Relaxed structures from a DFT study of the reaction N-SiH2Cl* + NH3 → N-SiH2(NH2)* + HCl (co-reactant's ligand exchange; following N-H* + SiH2Cl2 → N-SiH2Cl* + HCl; the grafted Si is bonded to one NH of the surface) on β-Si3N4(0001) with 6.0 NH2 and 6.0 NH per nm²

They can include metastable forms and reference structures, such as a clean host or a free molecule. Learned potentials proposed many of the starting structures, and made any amorphous part.

A slab (ClH46N69Si46), relaxed in r2SCAN+rVV10 with the first 60 atoms held:
162
Lattice="13.1581 0 0 -6.5791 11.3953 0 0 0 27.5" pbc="T T F"
H 10.907 0.976 6
H 6.859 1.361 6
H 1.971 1.461 6
H 4.328 4.775 6
H 0.28 5.159 6
H 8.55 5.26 6
H -2.251 8.573 6
H 6.859 8.958 6
H 1.971 9.058 6
H 4.546 1.866 6.36
H -0.657 2.727 6.36
H 9.268 3.005 6.359
H -2.033 5.664 6.36
H 5.922 6.525 6.36
H 2.69 6.803 6.359
H 4.546 9.463 6.36
H -0.657 10.323 6.36
H -3.89 10.602 6.359
N 8.772 0 7.197
Si 10.487 0.212 7.197
Si 7.731 1.378 7.197
Si 1.52 2.207 7.197
N -0.203 2.392 7.197
N 4.609 2.426 7.197
N 8.752 2.779 7.197
N 2.193 3.798 7.197
Si 3.908 4.011 7.197
Si 1.152 5.177 7.197
Si 8.099 6.006 7.197
N -1.97 6.225 7.197
N 6.376 6.19 7.197
N 2.173 6.577 7.197
N -4.386 7.597 7.197
Si -2.672 7.809 7.197
Si 7.731 8.975 7.197
Si 1.52 9.804 7.197
N -0.203 9.989 7.197
N 4.609 10.023 7.197
N -4.406 10.375 7.197
N 4.386 0 8.649
N 10.985 1.02 8.649
N 1.97 1.372 8.649
N 6.782 1.406 8.649
Si 5.059 1.591 8.649
Si -1.152 2.42 8.649
Si 9.251 3.586 8.649
N -2.193 3.798 8.649
N 4.406 4.818 8.649
N 0.203 5.205 8.649
N 8.549 5.171 8.649
Si -1.52 5.39 8.649
Si 5.427 6.218 8.649
Si 2.672 7.384 8.649
N 4.386 7.597 8.649
N -2.173 8.617 8.649
N 1.97 8.969 8.649
N 6.782 9.003 8.649
Si 5.059 9.188 8.649
Si -1.152 10.017 8.649
Si -3.908 11.183 8.649
Si 10.492 0.201 10.103
Si 7.737 1.391 10.104
Si 1.505 2.207 10.103
N -0.22 2.391 10.095
N 4.618 2.413 10.095
N 8.761 2.792 10.094
N 2.192 3.799 10.132
Si 3.914 3.998 10.102
Si 1.158 5.188 10.102
Si 8.086 6.007 10.102
N -1.962 6.212 10.095
N 6.361 6.19 10.094
N 2.182 6.59 10.094
N -4.386 7.597 10.13
Si -2.665 7.798 10.103
Si 7.739 8.987 10.102
Si 1.504 9.804 10.101
N -0.22 9.988 10.095
N 4.616 10.01 10.095
N -4.399 10.39 10.095
N 2.192 11.394 10.135
N 4.384 0.001 11.646
N 10.987 1.002 11.558
N 1.951 1.377 11.556
N 6.797 1.42 11.559
Si 5.078 1.586 11.557
Si -1.164 2.409 11.557
Si 9.246 3.602 11.557
N -2.193 3.799 11.649
N 4.41 4.803 11.555
N 0.216 5.224 11.557
N 8.532 5.176 11.556
Si -1.506 5.387 11.558
Si 5.419 6.206 11.556
Si 2.672 7.398 11.552
N -2.169 8.6 11.557
N 1.949 8.969 11.558
N 6.795 9.017 11.556
Si 5.077 9.186 11.555
Si -1.167 10.006 11.555
Si -3.913 11.2 11.556
N 4.389 7.598 11.651
N -0.155 2.424 12.936
N 4.563 2.453 12.936
N 8.752 2.725 12.936
N 6.423 6.218 12.938
N -2.017 6.254 12.938
N 2.194 6.512 12.941
N -0.161 10.024 12.935
N 4.559 10.056 12.934
N -4.406 10.323 12.938
Si 10.475 0.235 13.026
Si 7.717 1.369 13.032
Si 1.538 2.208 13.021
Si 3.899 4.021 13.017
Si 1.143 5.156 13.019
Si 8.119 6.007 13.021
Si -2.68 7.827 13.025
Si 7.724 8.96 13.019
Si 1.529 9.82 13.009
N 8.769 0.001 13.2
N 2.194 3.798 13.182
N -4.387 7.598 13.183
H 4.158 1.82 13.625
H 9.5 2.693 13.627
H -0.499 3.094 13.623
H -2.427 5.621 13.624
H 2.987 6.396 13.576
H 6.081 6.892 13.622
H 4.212 9.417 13.643
H -3.648 10.276 13.619
H -0.51 10.685 13.627
H 1.835 7.905 14.231
N 10.92 1.141 14.424
N 6.719 1.304 14.427
N 2.1 1.378 14.427
N 4.333 4.935 14.42
N 0.146 5.102 14.427
N 8.678 5.176 14.428
N -2.25 8.731 14.43
N 1.995 8.902 14.408
N 6.722 8.898 14.43
H 1.797 0.425 14.563
H 11.897 1.35 14.563
H 6.05 2.038 14.597
H 8.36 4.23 14.577
H 5.313 5.136 14.559
H -0.521 5.848 14.56
H -1.279 8.945 14.603
H 6.102 9.68 14.588
H 7.124 0.943 15.279
H 10.471 0.85 15.28
H 2.047 1.911 15.284
H 3.895 4.624 15.275
H 0.639 4.892 15.284
H 8.646 5.717 15.281
H -2.714 8.446 15.281
H 7.221 8.658 15.275
Si 2.116 9.347 16.029
H 3.044 10.481 16.234
H 2.521 8.18 16.842
Cl 0.318 10.011 16.859

A slab (ClH49N70Si46), relaxed in r2SCAN+rVV10 with the first 60 atoms held:
166
Lattice="13.1581 0 0 -6.5791 11.3953 0 0 0 27.5" pbc="T T F"
H 10.907 0.976 6
H 6.859 1.361 6
H 1.971 1.461 6
H 4.328 4.775 6
H 0.28 5.159 6
H 8.55 5.26 6
H -2.251 8.573 6
H 6.859 8.958 6
H 1.971 9.058 6
H 4.546 1.866 6.36
H -0.657 2.727 6.36
H 9.268 3.005 6.359
H -2.033 5.664 6.36
H 5.922 6.525 6.36
H 2.69 6.803 6.359
H 4.546 9.463 6.36
H -0.657 10.323 6.36
H -3.89 10.602 6.359
N 8.772 0 7.197
Si 10.487 0.212 7.197
Si 7.731 1.378 7.197
Si 1.52 2.207 7.197
N -0.203 2.392 7.197
N 4.609 2.426 7.197
N 8.752 2.779 7.197
N 2.193 3.798 7.197
Si 3.908 4.011 7.197
Si 1.152 5.177 7.197
Si 8.099 6.006 7.197
N -1.97 6.225 7.197
N 6.376 6.19 7.197
N 2.173 6.577 7.197
N -4.386 7.597 7.197
Si -2.672 7.809 7.197
Si 7.731 8.975 7.197
Si 1.52 9.804 7.197
N -0.203 9.989 7.197
N 4.609 10.023 7.197
N -4.406 10.375 7.197
N 4.386 0 8.649
N 10.985 1.02 8.649
N 1.97 1.372 8.649
N 6.782 1.406 8.649
Si 5.059 1.591 8.649
Si -1.152 2.42 8.649
Si 9.251 3.586 8.649
N -2.193 3.798 8.649
N 4.406 4.818 8.649
N 0.203 5.205 8.649
N 8.549 5.171 8.649
Si -1.52 5.39 8.649
Si 5.427 6.218 8.649
Si 2.672 7.384 8.649
N 4.386 7.597 8.649
N -2.173 8.617 8.649
N 1.97 8.969 8.649
N 6.782 9.003 8.649
Si 5.059 9.188 8.649
Si -1.152 10.017 8.649
Si -3.908 11.183 8.649
N 8.77 0 10.133
Si 10.493 0.202 10.107
Si 7.737 1.392 10.106
Si 1.504 2.208 10.102
N -0.22 2.391 10.095
N 4.619 2.412 10.096
N 8.759 2.793 10.094
N 2.193 3.799 10.132
Si 3.915 3.997 10.102
Si 1.159 5.189 10.102
Si 8.086 6.007 10.102
N -1.962 6.212 10.095
N 6.361 6.191 10.094
N 2.182 6.591 10.095
N -4.387 7.598 10.13
Si -2.666 7.797 10.102
Si 7.738 8.987 10.102
Si 1.507 9.806 10.1
N -0.219 9.988 10.095
N 4.615 10.01 10.094
N -4.399 10.389 10.095
N 10.985 0.999 11.561
N 1.955 1.378 11.554
N 6.799 1.424 11.564
Si 5.08 1.586 11.558
Si -1.167 2.403 11.558
Si 9.248 3.603 11.553
N -2.192 3.799 11.647
N 4.414 4.801 11.556
N 0.217 5.226 11.558
N 8.534 5.178 11.556
Si -1.505 5.385 11.557
Si 5.419 6.208 11.555
Si 2.672 7.401 11.553
N 4.388 7.599 11.65
N -2.173 8.6 11.557
N 1.952 8.973 11.557
N 6.795 9.016 11.556
Si 5.075 9.189 11.555
Si -1.168 10.004 11.55
Si -3.913 11.2 11.555
N 4.385 0 11.651
N -0.149 2.428 12.929
N 4.552 2.446 12.94
N 8.752 2.733 12.932
N 6.423 6.223 12.937
N -2.018 6.252 12.938
N 2.192 6.515 12.941
N -0.155 10.012 12.926
N 4.56 10.059 12.931
N -4.407 10.324 12.937
Si 10.482 0.242 13.05
Si 7.726 1.374 13.04
Si 1.539 2.211 13.016
Si 3.9 4.024 13.017
Si 1.143 5.157 13.02
Si 8.118 6.008 13.02
Si -2.682 7.825 13.023
Si 7.721 8.963 13.02
Si 1.54 9.823 13.009
N 8.769 0.005 13.201
N 2.197 3.8 13.182
N -4.388 7.6 13.187
H 4.095 1.817 13.601
H 9.495 2.717 13.629
H -0.503 3.081 13.626
H -2.423 5.62 13.627
H 2.981 6.407 13.582
H 6.08 6.897 13.619
H -3.655 10.291 13.624
H 4.247 9.426 13.659
H -0.575 10.555 13.671
H 1.814 7.916 14.258
N 10.943 1.105 14.437
N 2.107 1.38 14.423
N 4.337 4.938 14.418
N 0.148 5.103 14.429
N 8.665 5.171 14.433
N -2.24 8.72 14.435
N 1.989 8.912 14.416
N 6.721 8.907 14.432
N 6.824 1.466 14.501
H 5.985 2.028 14.491
H 1.778 0.436 14.566
H 11.901 1.37 14.589
H 8.311 4.234 14.57
H 5.317 5.141 14.552
H -0.519 5.849 14.562
H -1.26 8.844 14.645
H 6.112 9.695 14.599
H 6.726 0.657 15.098
H 10.357 1.192 15.264
H 2.047 1.921 15.275
H 3.908 4.619 15.276
H 0.643 4.895 15.285
H 8.592 5.716 15.282
H -2.744 8.451 15.269
H 7.218 8.654 15.276
H 8.26 2.051 16.039
Si 2.131 9.4 16.024
H 3.085 10.506 16.215
N 9.059 2.053 16.675
H 9.328 3.019 16.826
Cl 0.322 10.136 16.808
H 2.454 8.23 16.869
H 8.729 1.693 17.563

A slab (ClH49N70Si46), relaxed in r2SCAN+rVV10 with the first 60 atoms held:
166
Lattice="13.1581 0 0 -6.5791 11.3953 0 0 0 27.5" pbc="T T F"
H 10.907 0.976 6
H 6.859 1.361 6
H 1.971 1.461 6
H 4.328 4.775 6
H 0.28 5.159 6
H 8.55 5.26 6
H -2.251 8.573 6
H 6.859 8.958 6
H 1.971 9.058 6
H 4.546 1.866 6.36
H -0.657 2.727 6.36
H 9.268 3.005 6.359
H -2.033 5.664 6.36
H 5.922 6.525 6.36
H 2.69 6.803 6.359
H 4.546 9.463 6.36
H -0.657 10.323 6.36
H -3.89 10.602 6.359
N 8.772 0 7.197
Si 10.487 0.212 7.197
Si 7.731 1.378 7.197
Si 1.52 2.207 7.197
N -0.203 2.392 7.197
N 4.609 2.426 7.197
N 8.752 2.779 7.197
N 2.193 3.798 7.197
Si 3.908 4.011 7.197
Si 1.152 5.177 7.197
Si 8.099 6.006 7.197
N -1.97 6.225 7.197
N 6.376 6.19 7.197
N 2.173 6.577 7.197
N -4.386 7.597 7.197
Si -2.672 7.809 7.197
Si 7.731 8.975 7.197
Si 1.52 9.804 7.197
N -0.203 9.989 7.197
N 4.609 10.023 7.197
N -4.406 10.375 7.197
N 4.386 0 8.649
N 10.985 1.02 8.649
N 1.97 1.372 8.649
N 6.782 1.406 8.649
Si 5.059 1.591 8.649
Si -1.152 2.42 8.649
Si 9.251 3.586 8.649
N -2.193 3.798 8.649
N 4.406 4.818 8.649
N 0.203 5.205 8.649
N 8.549 5.171 8.649
Si -1.52 5.39 8.649
Si 5.427 6.218 8.649
Si 2.672 7.384 8.649
N 4.386 7.597 8.649
N -2.173 8.617 8.649
N 1.97 8.969 8.649
N 6.782 9.003 8.649
Si 5.059 9.188 8.649
Si -1.152 10.017 8.649
Si -3.908 11.183 8.649
Si 10.492 0.201 10.103
Si 7.738 1.391 10.104
Si 1.505 2.207 10.103
N -0.22 2.393 10.096
N 4.618 2.413 10.095
N 8.761 2.791 10.095
N 2.192 3.799 10.132
Si 3.914 3.998 10.102
Si 1.158 5.188 10.102
Si 8.086 6.007 10.102
N -1.961 6.212 10.094
N 6.36 6.19 10.094
N 2.182 6.59 10.095
N -4.386 7.598 10.126
Si -2.665 7.798 10.102
Si 7.739 8.987 10.101
Si 1.505 9.804 10.101
N -0.219 9.989 10.095
N 4.615 10.01 10.095
N -4.4 10.39 10.095
N 2.192 11.393 10.135
N 4.383 0.002 11.646
N 10.988 1.003 11.559
N 1.95 1.377 11.558
N 6.796 1.419 11.558
Si 5.077 1.586 11.557
Si -1.166 2.41 11.558
Si 9.243 3.603 11.557
N 4.41 4.801 11.557
N 0.216 5.225 11.558
N 8.531 5.175 11.554
Si -1.507 5.389 11.557
Si 5.421 6.203 11.557
Si 2.675 7.398 11.551
N -2.168 8.601 11.553
N 1.949 8.968 11.56
N 6.795 9.015 11.555
Si 5.079 9.185 11.554
Si -1.168 10.007 11.554
Si -3.915 11.199 11.558
N -2.194 3.801 11.65
N 4.391 7.597 11.651
N -0.157 2.426 12.938
N 4.565 2.45 12.939
N 8.746 2.728 12.936
N 6.423 6.209 12.941
N -2.017 6.256 12.938
N 2.202 6.511 12.943
N -0.162 10.027 12.934
N 4.561 10.055 12.934
N -4.409 10.324 12.94
Si 10.475 0.234 13.026
Si 7.717 1.369 13.029
Si 1.536 2.207 13.023
Si 3.901 4.019 13.018
Si 1.147 5.156 13.017
Si 8.12 6.005 13.023
Si -2.683 7.832 13.021
Si 7.725 8.957 13.018
Si 1.527 9.821 13.009
N 8.77 0.002 13.195
N 2.194 3.797 13.185
N 8.77 7.595 13.165
H 4.153 1.816 13.624
H 9.485 2.712 13.637
H -0.507 3.087 13.63
H -2.451 5.621 13.607
H 3.001 6.383 13.569
H 6.085 6.885 13.625
H 4.221 9.418 13.647
H -3.651 10.266 13.621
H -0.51 10.69 13.625
H 1.872 7.903 14.207
N 10.921 1.13 14.431
N 6.724 1.293 14.433
N 2.099 1.379 14.429
N 4.333 4.932 14.422
N 0.143 5.131 14.428
N 8.691 5.191 14.431
N -2.271 8.737 14.426
N 1.995 8.903 14.409
N 6.728 8.885 14.431
H -0.498 5.911 14.504
H 1.809 0.422 14.565
H 11.901 1.325 14.573
H 6.052 2.026 14.599
H 8.347 4.266 14.638
H 5.312 5.141 14.559
H -1.301 8.964 14.586
H 6.117 9.669 14.607
H 10.473 0.824 15.283
H 7.167 0.981 15.285
H 2.051 1.91 15.287
H 3.902 4.611 15.278
H 0.657 4.998 15.289
H 8.787 5.765 15.259
H -2.695 8.367 15.269
H 7.233 8.624 15.268
Si 2.04 9.319 16.039
H -2.154 5.707 16.14
H 2.746 10.599 16.265
N -2.436 6.443 16.781
H 2.64 8.226 16.834
H -1.627 7.044 16.904
Cl 0.155 9.626 16.895
H -2.597 5.994 17.676

A slab (ClH49N70Si46), relaxed in r2SCAN+rVV10 with the first 60 atoms held:
166
Lattice="13.1581 0 0 -6.5791 11.3953 0 0 0 27.5" pbc="T T F"
H 10.907 0.976 6
H 6.859 1.361 6
H 1.971 1.461 6
H 4.328 4.775 6
H 0.28 5.159 6
H 8.55 5.26 6
H -2.251 8.573 6
H 6.859 8.958 6
H 1.971 9.058 6
H 4.546 1.866 6.36
H -0.657 2.727 6.36
H 9.268 3.005 6.359
H -2.033 5.664 6.36
H 5.922 6.525 6.36
H 2.69 6.803 6.359
H 4.546 9.463 6.36
H -0.657 10.323 6.36
H -3.89 10.602 6.359
N 8.772 0 7.197
Si 10.487 0.212 7.197
Si 7.731 1.378 7.197
Si 1.52 2.207 7.197
N -0.203 2.392 7.197
N 4.609 2.426 7.197
N 8.752 2.779 7.197
N 2.193 3.798 7.197
Si 3.908 4.011 7.197
Si 1.152 5.177 7.197
Si 8.099 6.006 7.197
N -1.97 6.225 7.197
N 6.376 6.19 7.197
N 2.173 6.577 7.197
N -4.386 7.597 7.197
Si -2.672 7.809 7.197
Si 7.731 8.975 7.197
Si 1.52 9.804 7.197
N -0.203 9.989 7.197
N 4.609 10.023 7.197
N -4.406 10.375 7.197
N 4.386 0 8.649
N 10.985 1.02 8.649
N 1.97 1.372 8.649
N 6.782 1.406 8.649
Si 5.059 1.591 8.649
Si -1.152 2.42 8.649
Si 9.251 3.586 8.649
N -2.193 3.798 8.649
N 4.406 4.818 8.649
N 0.203 5.205 8.649
N 8.549 5.171 8.649
Si -1.52 5.39 8.649
Si 5.427 6.218 8.649
Si 2.672 7.384 8.649
N 4.386 7.597 8.649
N -2.173 8.617 8.649
N 1.97 8.969 8.649
N 6.782 9.003 8.649
Si 5.059 9.188 8.649
Si -1.152 10.017 8.649
Si -3.908 11.183 8.649
Si 10.492 0.201 10.102
Si 7.736 1.391 10.105
Si 1.506 2.207 10.102
N -0.219 2.393 10.094
N 4.617 2.413 10.094
N 8.761 2.791 10.094
N 2.192 3.799 10.131
Si 3.913 3.998 10.101
Si 1.158 5.189 10.102
Si 8.087 6.006 10.103
N -1.961 6.213 10.095
N 6.361 6.189 10.094
N 2.181 6.591 10.095
N -4.386 7.597 10.13
Si -2.664 7.799 10.104
Si 7.739 8.987 10.101
Si 1.503 9.803 10.102
N -0.22 9.988 10.096
N 4.616 10.01 10.095
N -4.401 10.39 10.094
N 2.192 11.394 10.135
N 4.381 0.001 11.644
N 10.992 1.004 11.556
N 1.946 1.376 11.557
N 6.795 1.421 11.558
Si 5.075 1.585 11.555
Si -1.163 2.412 11.555
Si 9.248 3.601 11.555
N -2.191 3.801 11.646
N 4.409 4.8 11.556
N 0.217 5.226 11.558
N 8.533 5.174 11.556
Si -1.505 5.389 11.557
Si 5.419 6.203 11.556
Si 2.671 7.399 11.553
N 4.388 7.595 11.649
N -2.168 8.599 11.559
N 1.947 8.97 11.561
N 6.794 9.014 11.556
Si 5.077 9.182 11.553
Si -1.167 10.008 11.558
Si -3.916 11.199 11.557
N -0.158 2.429 12.937
N 4.551 2.448 12.932
N 8.76 2.721 12.931
N 6.423 6.214 12.937
N -2.017 6.252 12.939
N 2.194 6.515 12.945
N -0.162 10.033 12.938
N 4.554 10.047 12.931
N -4.408 10.32 12.938
Si 10.475 0.231 13.017
Si 7.715 1.371 13.033
Si 1.536 2.209 13.021
Si 3.897 4.02 13.017
Si 1.142 5.159 13.021
Si 8.118 6 13.023
Si -2.681 7.826 13.026
Si 7.724 8.955 13.019
Si 1.527 9.825 13.012
N 8.774 0.004 13.191
N 2.191 3.8 13.183
N 8.771 7.592 13.184
H 4.143 1.814 13.619
H 9.487 2.719 13.641
H -0.496 3.107 13.619
H -2.423 5.618 13.626
H 2.99 6.396 13.577
H 6.08 6.884 13.624
H 4.189 9.409 13.631
H -3.649 10.273 13.618
H -0.499 10.7 13.635
H 1.851 7.918 14.244
N 10.961 1.101 14.438
N 6.712 1.312 14.428
N 2.095 1.378 14.426
N 4.333 4.933 14.419
N 0.143 5.104 14.429
N 8.669 5.171 14.437
N -2.254 8.731 14.429
N 1.997 8.918 14.417
N 6.719 8.892 14.427
H 11.953 1.3 14.488
H 6.029 2.055 14.488
H 1.799 0.424 14.568
H 8.314 4.242 14.622
H 5.315 5.121 14.563
H -0.515 5.858 14.562
H -1.286 8.962 14.599
H 6.09 9.668 14.577
H 10.658 0.618 15.276
H 7.251 1.29 15.288
H 2.069 1.912 15.283
H 3.889 4.624 15.273
H 0.641 4.897 15.284
H 8.631 5.74 15.273
H -2.714 8.451 15.283
H 7.218 8.661 15.276
H 9.753 2.466 15.947
Si 2.079 9.375 16.038
H 2.906 10.587 16.231
N 8.982 2.568 16.602
H 2.601 8.253 16.849
Cl 0.246 9.872 16.891
H 9.107 3.463 17.062
H 9.111 1.86 17.317

A slab (ClH49N70Si46), relaxed in r2SCAN+rVV10 with the first 60 atoms held:
166
Lattice="13.1581 0 0 -6.5791 11.3953 0 0 0 27.5" pbc="T T F"
H 10.907 0.976 6
H 6.859 1.361 6
H 1.971 1.461 6
H 4.328 4.775 6
H 0.28 5.159 6
H 8.55 5.26 6
H -2.251 8.573 6
H 6.859 8.958 6
H 1.971 9.058 6
H 4.546 1.866 6.36
H -0.657 2.727 6.36
H 9.268 3.005 6.359
H -2.033 5.664 6.36
H 5.922 6.525 6.36
H 2.69 6.803 6.359
H 4.546 9.463 6.36
H -0.657 10.323 6.36
H -3.89 10.602 6.359
N 8.772 0 7.197
Si 10.487 0.212 7.197
Si 7.731 1.378 7.197
Si 1.52 2.207 7.197
N -0.203 2.392 7.197
N 4.609 2.426 7.197
N 8.752 2.779 7.197
N 2.193 3.798 7.197
Si 3.908 4.011 7.197
Si 1.152 5.177 7.197
Si 8.099 6.006 7.197
N -1.97 6.225 7.197
N 6.376 6.19 7.197
N 2.173 6.577 7.197
N -4.386 7.597 7.197
Si -2.672 7.809 7.197
Si 7.731 8.975 7.197
Si 1.52 9.804 7.197
N -0.203 9.989 7.197
N 4.609 10.023 7.197
N -4.406 10.375 7.197
N 4.386 0 8.649
N 10.985 1.02 8.649
N 1.97 1.372 8.649
N 6.782 1.406 8.649
Si 5.059 1.591 8.649
Si -1.152 2.42 8.649
Si 9.251 3.586 8.649
N -2.193 3.798 8.649
N 4.406 4.818 8.649
N 0.203 5.205 8.649
N 8.549 5.171 8.649
Si -1.52 5.39 8.649
Si 5.427 6.218 8.649
Si 2.672 7.384 8.649
N 4.386 7.597 8.649
N -2.173 8.617 8.649
N 1.97 8.969 8.649
N 6.782 9.003 8.649
Si 5.059 9.188 8.649
Si -1.152 10.017 8.649
Si -3.908 11.183 8.649
Si 10.492 0.202 10.103
Si 7.737 1.391 10.104
Si 1.505 2.207 10.103
N -0.22 2.392 10.096
N 4.618 2.413 10.096
N 8.761 2.791 10.095
N 2.192 3.799 10.133
Si 3.914 3.998 10.102
Si 1.158 5.188 10.102
Si 8.086 6.007 10.102
N -1.962 6.212 10.094
N 6.36 6.189 10.094
N 2.182 6.589 10.094
N -4.386 7.597 10.126
Si -2.665 7.798 10.102
Si 7.739 8.987 10.101
Si 1.505 9.804 10.101
N -0.219 9.989 10.095
N 4.615 10.01 10.095
N -4.4 10.39 10.095
N 2.192 11.394 10.134
N 4.383 0.002 11.646
N 10.987 1.003 11.558
N 1.95 1.377 11.558
N 6.796 1.419 11.559
Si 5.077 1.585 11.557
Si -1.165 2.41 11.558
Si 9.244 3.603 11.557
N 4.409 4.801 11.556
N 0.216 5.224 11.558
N 8.531 5.175 11.554
Si -1.507 5.389 11.557
Si 5.421 6.204 11.557
Si 2.675 7.398 11.551
N -2.168 8.602 11.553
N 1.949 8.968 11.559
N 6.795 9.015 11.554
Si 5.079 9.185 11.554
Si -1.168 10.007 11.554
Si -3.915 11.199 11.558
N -2.194 3.8 11.651
N 4.391 7.597 11.651
N -0.157 2.426 12.938
N 4.565 2.45 12.939
N 8.746 2.729 12.938
N 6.423 6.209 12.941
N -2.016 6.257 12.938
N 2.199 6.512 12.942
N -0.162 10.026 12.933
N 4.562 10.056 12.934
N -4.409 10.324 12.939
Si 10.476 0.234 13.026
Si 7.717 1.369 13.03
Si 1.537 2.207 13.023
Si 3.9 4.019 13.018
Si 1.146 5.156 13.016
Si 8.121 6.006 13.022
Si -2.683 7.833 13.021
Si 7.725 8.958 13.018
Si 1.528 9.822 13.008
N 8.77 0.002 13.195
N 2.194 3.798 13.184
N 8.77 7.596 13.164
H 4.153 1.817 13.624
H 9.486 2.711 13.637
H -0.506 3.087 13.629
H -2.447 5.622 13.609
H 2.998 6.385 13.569
H 6.085 6.885 13.625
H 4.225 9.419 13.649
H -3.651 10.266 13.62
H -0.511 10.688 13.626
H 1.867 7.904 14.211
N 10.92 1.132 14.43
N 6.723 1.291 14.432
N 2.1 1.38 14.428
N 4.331 4.934 14.422
N 0.144 5.126 14.428
N 8.692 5.194 14.432
N -2.272 8.738 14.426
N 1.995 8.904 14.409
N 6.728 8.884 14.432
H -0.497 5.904 14.517
H 1.812 0.422 14.563
H 11.901 1.328 14.571
H 6.05 2.023 14.601
H 8.347 4.268 14.633
H 5.31 5.14 14.561
H -1.302 8.966 14.588
H 6.12 9.671 14.609
H 10.474 0.825 15.283
H 7.161 0.971 15.284
H 2.051 1.91 15.286
H 3.895 4.619 15.277
H 0.657 4.976 15.287
H 8.753 5.772 15.261
H -2.7 8.372 15.269
H 7.237 8.626 15.267
Si 2.046 9.325 16.037
H -2.224 5.789 16.173
H 2.777 10.592 16.261
N -2.503 6.526 16.813
H 2.625 8.224 16.837
Cl 0.166 9.674 16.888
H -1.684 7.108 16.959
H -2.698 6.076 17.7

A slab (H48N70Si46), relaxed in r2SCAN+rVV10 with the first 60 atoms held:
164
Lattice="13.1581 0 0 -6.5791 11.3953 0 0 0 27.5" pbc="T T F"
H 10.907 0.976 6
H 6.859 1.361 6
H 1.971 1.461 6
H 4.328 4.775 6
H 0.28 5.159 6
H 8.55 5.26 6
H -2.251 8.573 6
H 6.859 8.958 6
H 1.971 9.058 6
H 4.546 1.866 6.36
H -0.657 2.727 6.36
H 9.268 3.005 6.359
H -2.033 5.664 6.36
H 5.922 6.525 6.36
H 2.69 6.803 6.359
H 4.546 9.463 6.36
H -0.657 10.323 6.36
H -3.89 10.602 6.359
N 8.772 0 7.197
Si 10.487 0.212 7.197
Si 7.731 1.378 7.197
Si 1.52 2.207 7.197
N -0.203 2.392 7.197
N 4.609 2.426 7.197
N 8.752 2.779 7.197
N 2.193 3.798 7.197
Si 3.908 4.011 7.197
Si 1.152 5.177 7.197
Si 8.099 6.006 7.197
N -1.97 6.225 7.197
N 6.376 6.19 7.197
N 2.173 6.577 7.197
N -4.386 7.597 7.197
Si -2.672 7.809 7.197
Si 7.731 8.975 7.197
Si 1.52 9.804 7.197
N -0.203 9.989 7.197
N 4.609 10.023 7.197
N -4.406 10.375 7.197
N 4.386 0 8.649
N 10.985 1.02 8.649
N 1.97 1.372 8.649
N 6.782 1.406 8.649
Si 5.059 1.591 8.649
Si -1.152 2.42 8.649
Si 9.251 3.586 8.649
N -2.193 3.798 8.649
N 4.406 4.818 8.649
N 0.203 5.205 8.649
N 8.549 5.171 8.649
Si -1.52 5.39 8.649
Si 5.427 6.218 8.649
Si 2.672 7.384 8.649
N 4.386 7.597 8.649
N -2.173 8.617 8.649
N 1.97 8.969 8.649
N 6.782 9.003 8.649
Si 5.059 9.188 8.649
Si -1.152 10.017 8.649
Si -3.908 11.183 8.649
Si 10.492 0.202 10.103
Si 7.738 1.39 10.104
Si 1.505 2.208 10.102
N -0.219 2.393 10.094
N 4.619 2.413 10.096
N 8.76 2.792 10.095
N 2.193 3.799 10.131
Si 3.915 3.998 10.102
Si 1.158 5.188 10.102
Si 8.086 6.005 10.103
N -1.962 6.212 10.094
N 6.36 6.19 10.095
N 2.182 6.59 10.094
N -4.386 7.596 10.132
Si -2.665 7.798 10.102
Si 7.738 8.986 10.101
Si 1.505 9.803 10.103
N -0.219 9.988 10.094
N 4.616 10.01 10.095
N -4.4 10.389 10.095
N 2.193 11.394 10.132
N 4.385 0.003 11.646
N 10.989 1.005 11.556
N 1.951 1.376 11.556
N 6.798 1.42 11.559
Si 5.079 1.588 11.558
Si -1.164 2.41 11.555
Si 9.245 3.6 11.56
N -2.194 3.8 11.648
N 4.412 4.8 11.557
N 0.215 5.221 11.556
N 8.53 5.174 11.559
Si -1.506 5.386 11.556
Si 5.417 6.206 11.556
Si 2.669 7.399 11.553
N -2.17 8.602 11.556
N 1.947 8.969 11.56
N 6.794 9.013 11.556
Si 5.074 9.184 11.554
Si -1.165 10.008 11.554
Si -3.912 11.2 11.555
N 4.387 7.596 11.65
N -0.155 2.43 12.934
N 4.568 2.453 12.941
N 8.755 2.721 12.941
N 6.423 6.221 12.938
N -2.02 6.253 12.937
N 2.189 6.508 12.935
N -0.159 10.028 12.93
N 4.564 10.054 12.93
N -4.404 10.323 12.937
Si 10.48 0.234 13.025
Si 7.724 1.361 13.028
Si 1.538 2.208 13.02
Si 3.9 4.022 13.018
Si 1.143 5.154 13.017
Si 8.118 6.007 13.022
Si -2.682 7.827 13.02
Si 7.724 8.961 13.016
Si 1.532 9.813 13.021
N 2.196 3.796 13.184
N -4.388 7.599 13.188
N 2.196 11.391 13.191
H 4.163 1.82 13.629
H 9.506 2.676 13.631
H -0.496 3.103 13.619
H -2.433 5.62 13.621
H 2.97 6.419 13.587
H 6.075 6.886 13.627
H -3.647 10.278 13.619
H -0.504 10.696 13.619
H 4.227 9.431 13.656
H 1.754 7.922 14.283
N 10.927 1.133 14.43
N 6.727 1.284 14.433
N 2.096 1.377 14.428
N 4.336 4.936 14.424
N 0.145 5.099 14.425
N 8.678 5.177 14.429
N -2.239 8.728 14.426
N 1.964 8.91 14.428
N 6.724 8.921 14.439
H 11.911 1.353 14.504
H -0.522 5.848 14.55
H 1.784 0.426 14.564
H 6.076 2.034 14.604
H 8.379 4.223 14.567
H 5.319 5.119 14.565
H -1.258 8.93 14.56
H 6.124 9.726 14.57
H 10.614 0.66 15.27
H 7.206 0.994 15.275
H 2.03 1.913 15.282
H 3.894 4.619 15.277
H 0.642 4.905 15.283
H 8.635 5.711 15.285
H -2.665 8.402 15.283
H 7.268 8.748 15.276
Si 2.25 9.355 16.045
H 4.585 8.941 16.051
N 3.93 9.668 16.31
H 1.571 10.614 16.46
H 1.718 8.241 16.887
H 4.207 10.076 17.192
